Relaxed structures: Fm-3m Ag(110) on P-1 Ca2V2O7(001)

8 cells of Ag(110) on 2 of Ca2V2O7(001), with [1-1-1] along [010]; the film is strained by +1.1% and −4.2% in the plane and +2.4% along its normal. The learned potential PET-MAD placed the film on the substrate, for up to three pairs of terminations. DFT then relaxed up to 6 Å on each side of the interface, with the rest of the substrate held and the rest of the film rigid, and the same atoms of each slab alone.

The interface (Ag64Ca24O84V24), relaxed in r2SCAN+rVV10:
196
Lattice="0.8379 6.8643 0 -13.2973 0 0 0 0 43.2" pbc="T T F"
O -9.728 1.613 6.659
O -3.079 1.613 6.659
O -12.778 1.818 7.187
O -6.13 1.818 7.187
O -8.29 3.964 7.269
O -1.642 3.964 7.269
O -6.508 6.246 7.437
O 0.141 6.246 7.437
Ca -8.765 6.264 7.498
Ca -2.116 6.264 7.498
Ca -12.631 4.024 7.839
Ca -5.982 4.024 7.839
V -9.213 2.631 7.854
V -2.564 2.631 7.854
V -6.574 0.667 8.242
V 0.074 0.667 8.242
O -10.805 6.526 8.472
O -4.156 6.526 8.472
O -10.575 3.261 8.695
O -3.926 3.261 8.695
O -8.23 1.524 8.87
O -1.582 1.524 8.87
O -8.745 5.775 9.762
O -2.096 5.775 9.762
O -6.502 4.028 10.043
O 0.147 4.028 10.043
O -12.808 0.94 10.102
O -6.159 0.94 10.102
V -10.485 6.795 10.298
V -3.836 6.795 10.298
V -7.788 4.818 10.829
V -1.139 4.818 10.829
O -10.358 1.102 11.008
O -3.709 1.102 11.008
Ca -11.117 3.286 10.991
Ca -4.468 3.286 10.991
Ca -8.092 1.323 11.367
Ca -1.443 1.323 11.367
O -10.956 5.623 11.369
O -4.308 5.623 11.369
O -8.752 3.616 11.605
O -2.103 3.616 11.605
O -7.152 5.851 11.995
O -0.503 5.851 11.995
O -12.94 1.449 12.966
O -6.291 1.449 12.966
O -11.358 3.68 13.365
O -4.709 3.68 13.365
O -9.168 1.684 13.552
O -2.519 1.684 13.552
Ca -11.994 5.969 13.55
Ca -5.345 5.969 13.55
Ca -8.96 4.003 13.965
Ca -2.311 4.003 13.965
O -9.738 6.172 13.964
O -3.09 6.172 13.964
V -12.315 2.476 14.161
V -5.667 2.476 14.161
V -9.658 0.539 14.649
V -3.009 0.539 14.649
O -7.284 6.369 14.8
O -0.635 6.369 14.8
O -6.95 3.243 14.978
O -0.302 3.243 14.978
O -11.319 1.535 15.234
O -4.67 1.535 15.234
O -11.851 5.657 16.007
O -5.202 5.657 16.007
O -9.571 3.948 16.264
O -2.922 3.948 16.264
O -9.238 0.823 16.441
O -2.589 0.823 16.441
V -6.864 6.652 16.592
V -0.215 6.652 16.592
V -10.855 4.715 17.081
V -4.206 4.715 17.081
O -6.783 1.019 17.277
O -0.134 1.019 17.277
Ca -7.561 3.188 17.276
Ca -0.913 3.188 17.276
Ca -11.176 1.222 17.692
Ca -4.528 1.222 17.692
O -7.354 5.507 17.69
O -0.705 5.507 17.69
O -11.812 3.511 17.877
O -5.163 3.511 17.877
O -10.23 5.742 18.276
O -3.582 5.742 18.276
O -9.37 1.34 19.246
O -2.721 1.34 19.246
O -7.792 3.584 19.635
O -1.119 3.567 19.64
Ca -8.424 5.877 19.846
Ca -1.777 5.863 19.838
O -12.217 1.575 19.887
O -5.55 1.574 19.857
Ca -12.013 3.929 20.22
Ca -5.39 3.927 20.214
O -6.164 6.091 20.233
O 0.482 6.087 20.225
V -8.743 2.375 20.419
V -2.082 2.365 20.419
V -6.029 0.408 20.927
V -12.721 0.412 20.951
O -10.378 6.228 21.127
O -3.725 6.221 21.117
O -3.377 3.143 21.201
O -10.025 3.124 21.252
O -7.754 1.419 21.465
O -1.129 1.41 21.512
O -8.278 5.596 22.314
O -1.645 5.622 22.288
O -12.618 3.91 22.485
O -5.999 3.872 22.496
O -12.351 0.649 22.785
O -5.654 0.717 22.751
V -9.963 6.474 22.943
V -3.304 6.484 22.958
V -7.321 4.535 23.344
V -0.68 4.554 23.296
Ca -3.974 3.057 23.396
Ca -10.669 3.056 23.481
O -9.965 0.867 23.723
Ca -7.718 0.965 23.693
O -3.302 0.849 23.829
Ca -1.039 1.004 23.852
O -1.623 3.264 23.913
O -8.275 3.24 23.996
O -10.372 5.302 24.043
O -3.775 5.309 23.999
O -6.747 5.573 24.543
O -0.171 5.572 24.552
Ag -12.004 0.893 26.338
Ag -3.703 1.645 26.316
Ag -0.055 3.361 26.304
Ag -4.944 4.262 26.32
Ag -9.854 5.176 26.346
Ag -8.492 2.58 26.365
Ag -1.525 5.938 26.394
Ag -6.287 6.83 26.495
Ag -1.198 1.249 27.706
Ag -6.056 2.143 27.745
Ag -10.934 3.012 27.732
Ag -2.551 3.771 27.75
Ag -9.595 0.434 27.774
Ag -7.423 4.694 27.837
Ag -12.296 5.568 27.762
Ag -3.866 6.383 27.829
Ag -0.098 3.405 29.246
Ag -9.863 5.139 29.248
Ag -12.041 0.842 29.274
Ag -3.617 1.675 29.286
Ag -8.51 2.546 29.281
Ag -4.982 4.259 29.281
Ag -1.427 5.964 29.254
Ag -6.301 6.847 29.315
Ag -9.607 0.403 30.736
Ag -1.179 1.257 30.716
Ag -6.058 2.124 30.733
Ag -10.95 2.985 30.715
Ag -2.523 3.831 30.726
Ag -7.42 4.693 30.746
Ag -12.294 5.549 30.729
Ag -3.87 6.399 30.75
Ag -12.037 0.831 32.194
Ag -3.622 1.689 32.194
Ag -8.504 2.547 32.194
Ag -0.088 3.405 32.194
Ag -4.97 4.263 32.194
Ag -9.852 5.121 32.194
Ag -1.436 5.979 32.194
Ag -6.318 6.837 32.194
Ag -9.598 0.4 33.66
Ag -1.182 1.258 33.66
Ag -6.064 2.116 33.66
Ag -10.946 2.974 33.66
Ag -2.53 3.832 33.66
Ag -7.412 4.69 33.66
Ag -12.293 5.548 33.66
Ag -3.878 6.406 33.66
Ag -12.039 0.828 35.175
Ag -3.623 1.686 35.175
Ag -8.505 2.544 35.175
Ag -0.09 3.402 35.175
Ag -4.971 4.26 35.175
Ag -9.853 5.118 35.175
Ag -1.438 5.976 35.175
Ag -6.319 6.835 35.175
Ag -9.601 0.4 36.563
Ag -1.186 1.258 36.563
Ag -6.068 2.116 36.563
Ag -10.949 2.974 36.563
Ag -2.534 3.832 36.563
Ag -7.415 4.69 36.563
Ag -12.297 5.548 36.563
Ag -3.882 6.406 36.563

The strained slab of Fm-3m Ag(110) alone (Ag64), relaxed in r2SCAN+rVV10:
64
Lattice="0.8379 6.8643 0 -13.2973 0 0 0 0 24" pbc="T T F"
Ag -12.036 0.829 6.891
Ag -3.618 1.687 6.892
Ag -8.501 2.544 6.892
Ag -0.087 3.402 6.892
Ag -4.966 4.26 6.892
Ag -9.848 5.118 6.891
Ag -1.432 5.975 6.892
Ag -6.314 6.834 6.892
Ag -9.594 0.398 8.288
Ag -1.177 1.256 8.29
Ag -6.059 2.115 8.29
Ag -10.941 2.972 8.288
Ag -2.526 3.831 8.291
Ag -7.407 4.689 8.289
Ag -12.288 5.546 8.289
Ag -3.872 6.405 8.29
Ag -12.033 0.827 9.818
Ag -3.617 1.685 9.819
Ag -8.499 2.543 9.818
Ag -0.083 3.401 9.818
Ag -4.965 4.259 9.819
Ag -9.846 5.116 9.818
Ag -1.431 5.975 9.819
Ag -6.314 6.833 9.818
Ag -9.591 0.397 11.269
Ag -1.175 1.255 11.27
Ag -6.058 2.113 11.269
Ag -10.939 2.971 11.27
Ag -2.523 3.829 11.27
Ag -7.405 4.687 11.269
Ag -12.286 5.545 11.269
Ag -3.872 6.404 11.269
Ag -12.031 0.826 12.745
Ag -3.616 1.684 12.745
Ag -8.497 2.542 12.745
Ag -0.082 3.4 12.745
Ag -4.963 4.258 12.745
Ag -9.845 5.116 12.745
Ag -1.43 5.974 12.745
Ag -6.311 6.832 12.745
Ag -9.591 0.395 14.211
Ag -1.176 1.253 14.211
Ag -6.058 2.111 14.211
Ag -10.939 2.969 14.211
Ag -2.524 3.827 14.211
Ag -7.405 4.685 14.211
Ag -12.287 5.543 14.211
Ag -3.872 6.401 14.211
Ag -12.033 0.824 15.726
Ag -3.617 1.682 15.726
Ag -8.499 2.54 15.726
Ag -0.083 3.398 15.726
Ag -4.965 4.256 15.726
Ag -9.847 5.114 15.726
Ag -1.431 5.972 15.726
Ag -6.313 6.83 15.726
Ag -9.595 0.395 17.114
Ag -1.179 1.253 17.114
Ag -6.061 2.111 17.114
Ag -10.943 2.969 17.114
Ag -2.527 3.827 17.114
Ag -7.409 4.685 17.114
Ag -12.291 5.543 17.114
Ag -3.875 6.401 17.114

The interface (Ag64Ca24O84V24), relaxed in r2SCAN+rVV10:
196
Lattice="0.8379 6.8643 0 -13.2973 0 0 0 0 44.8" pbc="T T F"
O -11.96 0.09 6.896
O -5.311 0.09 6.896
O -8.718 5.498 7.578
O -2.069 5.498 7.578
V -10.088 6.657 8.083
V -3.44 6.657 8.083
O -6.635 3.547 8.338
O 0.013 3.547 8.338
O -10.235 1.297 8.646
O -3.586 1.297 8.646
V -7.761 4.713 8.814
V -1.112 4.713 8.814
Ca -11.115 3.4 9.075
Ca -4.466 3.4 9.075
O -10.918 5.762 9.282
O -4.27 5.762 9.282
Ca -8.079 1.491 9.39
Ca -1.43 1.491 9.39
O -8.847 3.724 9.717
O -2.198 3.724 9.717
O -7.106 5.923 9.806
O -0.458 5.923 9.806
O -12.881 1.528 10.864
O -6.232 1.528 10.864
O -11.351 3.742 11.388
O -4.702 3.742 11.388
Ca -11.961 6.041 11.38
Ca -5.312 6.041 11.38
O -9.16 1.696 11.487
O -2.511 1.696 11.487
O -9.728 6.208 11.92
O -3.08 6.208 11.92
Ca -8.978 4.03 11.996
Ca -2.329 4.03 11.996
V -12.299 2.507 12.126
V -5.65 2.507 12.126
V -9.634 0.553 12.588
V -2.985 0.553 12.588
O -7.266 6.394 12.732
O -0.617 6.394 12.732
O -6.95 3.243 12.927
O -0.302 3.243 12.927
O -11.319 1.535 13.184
O -4.67 1.535 13.184
O -11.851 5.657 13.957
O -5.202 5.657 13.957
O -9.571 3.948 14.213
O -2.922 3.948 14.213
O -9.238 0.823 14.391
O -2.589 0.823 14.391
V -6.864 6.652 14.542
V -0.215 6.652 14.542
V -10.855 4.715 15.03
V -4.206 4.715 15.03
O -6.783 1.019 15.227
O -0.134 1.019 15.227
Ca -7.561 3.188 15.226
Ca -0.913 3.188 15.226
Ca -11.176 1.222 15.641
Ca -4.528 1.222 15.641
O -7.354 5.507 15.64
O -0.705 5.507 15.64
O -11.812 3.511 15.826
O -5.163 3.511 15.826
O -10.23 5.742 16.226
O -3.582 5.742 16.226
O -9.37 1.34 17.196
O -2.721 1.34 17.196
O -7.788 3.571 17.595
O -1.139 3.571 17.595
O -12.246 1.575 17.782
O -5.598 1.575 17.782
Ca -8.424 5.86 17.78
Ca -1.775 5.86 17.78
Ca -12.038 3.894 18.195
Ca -5.39 3.894 18.195
O -6.168 6.063 18.194
O 0.481 6.063 18.194
V -8.745 2.367 18.391
V -2.096 2.367 18.391
V -12.736 0.43 18.88
V -6.087 0.43 18.88
O -10.362 6.26 19.03
O -3.713 6.26 19.03
O -10.029 3.134 19.208
O -3.38 3.134 19.208
O -7.749 1.426 19.464
O -1.1 1.426 19.464
O -8.281 5.548 20.237
O -1.632 5.548 20.237
O -12.643 3.872 20.487
O -5.992 3.873 20.489
O -12.341 0.691 20.679
O -5.686 0.696 20.673
V -3.308 6.54 20.822
V -9.957 6.564 20.829
V -7.299 4.59 21.293
V -0.639 4.61 21.306
O -9.872 0.938 21.461
O -3.224 0.896 21.499
Ca -10.641 3.11 21.471
Ca -4.018 3.057 21.527
Ca -7.637 1.073 21.942
O -3.79 5.398 21.918
Ca -0.974 1.102 21.958
O -8.259 3.353 22.027
O -10.379 5.451 21.982
O -1.599 3.391 22.073
O -0.029 5.608 22.533
O -6.74 5.569 22.565
O -5.806 1.288 23.393
O -12.412 1.246 23.451
O -10.783 3.517 23.784
O -4.202 3.502 23.889
Ca -4.868 5.816 24.028
O -8.697 1.386 24.102
O -2.062 1.452 24.084
Ca -11.519 5.799 24.111
Ca -8.452 3.763 24.311
Ca -1.81 3.759 24.385
V -11.769 2.339 24.585
V -5.21 2.296 24.631
O -2.659 5.854 24.609
O -9.272 5.825 24.999
V -2.469 0.235 25.163
V -8.988 0.267 25.314
O 0.269 3.243 25.307
O -6.5 3.11 25.393
O -0.161 6.271 25.443
O -6.659 6.328 25.489
O -4.289 1.303 25.703
O -10.787 1.483 25.705
Ag -7.835 2.575 27.407
Ag -6.466 0 27.478
Ag -9.259 5.14 27.478
Ag -2.917 1.757 27.569
Ag -12.766 3.471 27.589
Ag -4.288 4.302 27.56
Ag -11.482 0.822 27.694
Ag -0.745 6.054 27.654
Ag -8.921 0.455 28.84
Ag -10.254 3.027 28.947
Ag -6.779 4.719 28.926
Ag -5.429 2.157 28.98
Ag -1.895 3.894 29.005
Ag -3.234 6.461 28.957
Ag -0.558 1.333 29.054
Ag -11.633 5.559 29.056
Ag -6.522 0.009 30.423
Ag -7.862 2.591 30.44
Ag -9.164 5.189 30.444
Ag -11.367 0.885 30.489
Ag -2.995 1.74 30.498
Ag -12.725 3.45 30.479
Ag -4.343 4.308 30.469
Ag -0.803 6.027 30.512
Ag -8.937 0.459 31.903
Ag -5.432 2.16 31.937
Ag -10.279 3.039 31.925
Ag -1.887 3.881 31.942
Ag -6.768 4.744 31.93
Ag -3.247 6.452 31.931
Ag -0.53 1.313 31.958
Ag -11.634 5.599 31.96
Ag -6.508 0.024 33.392
Ag -11.39 0.882 33.392
Ag -2.975 1.74 33.392
Ag -7.856 2.598 33.392
Ag -12.738 3.456 33.392
Ag -4.323 4.314 33.392
Ag -9.204 5.172 33.392
Ag -0.789 6.03 33.392
Ag -8.95 0.451 34.858
Ag -0.535 1.309 34.858
Ag -5.416 2.167 34.858
Ag -10.298 3.025 34.858
Ag -1.883 3.883 34.858
Ag -6.764 4.741 34.858
Ag -11.646 5.599 34.858
Ag -3.231 6.457 34.858
Ag -6.51 0.022 36.373
Ag -11.392 0.88 36.373
Ag -2.976 1.738 36.373
Ag -7.858 2.596 36.373
Ag -12.74 3.454 36.373
Ag -4.324 4.312 36.373
Ag -9.206 5.17 36.373
Ag -0.79 6.028 36.373
Ag -8.954 0.451 37.761
Ag -0.538 1.309 37.761
Ag -5.42 2.167 37.761
Ag -10.302 3.025 37.761
Ag -1.886 3.883 37.761
Ag -6.768 4.741 37.761
Ag -11.65 5.599 37.761
Ag -3.234 6.457 37.761
